Relaxed structures: Fm-3m Pt(110) on P6/mmm Li3N(10-10)

4 cells of Pt(110) on 3 of Li3N(10-10), with [001] along [0001]; the film is strained by −2.1% and −2.7% in the plane and +4.4% along its normal. The learned potential PET-MAD placed the film on the substrate, for up to three pairs of terminations. DFT then relaxed up to 6 Å on each side of the interface, with the rest of the substrate held and the rest of the film rigid, and the same atoms of each slab alone.

The interface (Li72N24Pt36), relaxed in r2SCAN+rVV10:
132
Lattice="0 3.8532 0 -10.8318 0 0 0 0 50.4" pbc="T T F"
Li -10.829 1.922 7.08
Li -7.218 1.922 7.08
Li -3.608 1.922 7.08
N -9.027 1.925 8.133
N -5.417 1.925 8.133
N -1.806 1.925 8.133
Li -9.023 3.852 8.08
Li -5.412 3.852 8.08
Li -1.801 3.852 8.08
Li -7.224 1.924 9.169
Li -3.614 1.924 9.169
Li -0.003 1.924 9.169
Li -9.032 1.928 10.192
Li -5.422 1.928 10.192
Li -1.811 1.928 10.192
Li -7.221 0.002 11.233
Li -3.61 0.002 11.233
Li 0.001 0.002 11.233
N -7.222 1.928 11.232
N -3.611 1.928 11.232
N 0 1.928 11.232
Li -9.027 1.927 12.258
Li -5.416 1.927 12.258
Li -1.805 1.927 12.258
Li -7.221 1.927 13.3
Li -3.611 1.927 13.3
Li 0 1.927 13.3
Li -9.027 0 14.342
Li -5.416 0 14.342
Li -1.805 0 14.342
N -9.027 1.927 14.342
N -5.416 1.927 14.342
N -1.805 1.927 14.342
Li -7.221 1.927 15.385
Li -3.611 1.927 15.385
Li 0 1.927 15.385
Li -9.027 1.927 16.427
Li -5.416 1.927 16.427
Li -1.805 1.927 16.427
Li -7.221 0 17.469
Li -3.611 0 17.469
Li 0 0 17.469
N -7.221 1.927 17.469
N -3.611 1.927 17.469
N 0 1.927 17.469
Li -9.027 1.927 18.512
Li -5.416 1.927 18.512
Li -1.805 1.927 18.512
Li -7.221 1.927 19.554
Li -3.611 1.927 19.554
Li 0 1.927 19.554
Li -9.027 0 20.596
Li -5.416 0 20.596
Li -1.805 0 20.596
N -9.027 1.927 20.596
N -5.416 1.927 20.596
N -1.805 1.927 20.596
Li -7.221 1.927 21.638
Li -3.611 1.927 21.638
Li 0 1.927 21.638
Li -9.027 1.927 22.681
Li -5.416 1.927 22.681
Li -1.805 1.927 22.681
Li -7.221 0 23.723
Li -3.611 0 23.723
Li 0 0 23.723
N -7.221 1.927 23.723
N -3.611 1.927 23.723
N 0 1.927 23.723
Li -9.027 1.927 24.765
Li -5.416 1.927 24.765
Li -1.805 1.927 24.765
Li -7.221 1.927 25.808
Li -3.611 1.927 25.808
Li 0 1.927 25.808
N -9.027 1.807 26.774
Li -9.027 3.734 26.755
N -5.374 1.896 26.861
N -1.849 1.896 26.86
Li -5.328 3.813 26.9
Li -1.895 3.813 26.899
Li -7.082 1.585 27.824
Li -0.142 1.585 27.824
Li -3.611 1.939 27.972
Li -9.028 1.672 28.754
Li -5.433 2.014 29.341
Li -1.791 2.014 29.342
Li -10.572 3.385 29.462
Li -7.484 3.386 29.462
N -10.696 1.463 29.721
N -7.36 1.464 29.721
N -3.612 2.206 30.201
Li -3.613 0.303 30.613
Li -9.028 0.649 30.77
Li -6.262 0.499 30.991
Li -0.963 0.499 30.991
Pt -10.422 2.395 31.728
Pt -7.635 2.395 31.728
Pt -4.933 2.365 31.877
Pt -2.293 2.364 31.877
Pt -9.029 0.331 33.273
Pt -6.331 0.358 33.398
Pt -3.613 0.404 33.41
Pt -0.894 0.357 33.398
Pt -10.365 2.253 34.749
Pt -7.694 2.253 34.749
Pt -4.982 2.284 34.803
Pt -2.245 2.284 34.803
Pt -9.03 0.346 36.208
Pt -3.614 0.358 36.248
Pt -6.333 0.35 36.255
Pt -0.896 0.35 36.255
Pt -10.385 2.29 37.684
Pt -7.677 2.29 37.684
Pt -4.969 2.29 37.684
Pt -2.261 2.29 37.684
Pt -9.03 0.364 39.121
Pt -6.322 0.364 39.121
Pt -3.614 0.364 39.121
Pt -0.906 0.364 39.121
Pt -10.383 2.291 40.582
Pt -7.675 2.291 40.582
Pt -4.967 2.291 40.582
Pt -2.259 2.291 40.582
Pt -9.026 0.364 42.093
Pt -6.318 0.364 42.093
Pt -3.61 0.364 42.093
Pt -0.902 0.364 42.093
Pt -10.376 2.291 43.379
Pt -7.668 2.291 43.379
Pt -4.96 2.291 43.379
Pt -2.252 2.291 43.379

The strained slab of Fm-3m Pt(110) alone (Pt36), relaxed in r2SCAN+rVV10:
36
Lattice="0 3.8532 0 -10.8318 0 0 0 0 25.6" pbc="T T F"
Pt -10.381 2.278 7.169
Pt -7.673 2.278 7.169
Pt -4.965 2.278 7.169
Pt -2.257 2.278 7.169
Pt -9.028 0.351 8.449
Pt -6.32 0.351 8.449
Pt -3.612 0.351 8.449
Pt -0.904 0.351 8.449
Pt -10.384 2.278 9.944
Pt -7.676 2.278 9.944
Pt -4.968 2.278 9.944
Pt -2.26 2.278 9.944
Pt -9.031 0.351 11.374
Pt -6.323 0.351 11.374
Pt -3.615 0.351 11.374
Pt -0.907 0.351 11.374
Pt -10.385 2.278 12.804
Pt -7.677 2.278 12.804
Pt -4.969 2.278 12.804
Pt -2.261 2.278 12.804
Pt -9.03 0.352 14.24
Pt -6.322 0.352 14.24
Pt -3.614 0.352 14.24
Pt -0.906 0.352 14.24
Pt -10.383 2.28 15.702
Pt -7.674 2.28 15.702
Pt -4.967 2.28 15.702
Pt -2.259 2.28 15.702
Pt -9.026 0.352 17.213
Pt -6.318 0.352 17.213
Pt -3.61 0.352 17.213
Pt -0.902 0.352 17.213
Pt -10.376 2.279 18.498
Pt -7.668 2.279 18.498
Pt -4.96 2.279 18.498
Pt -2.252 2.279 18.498
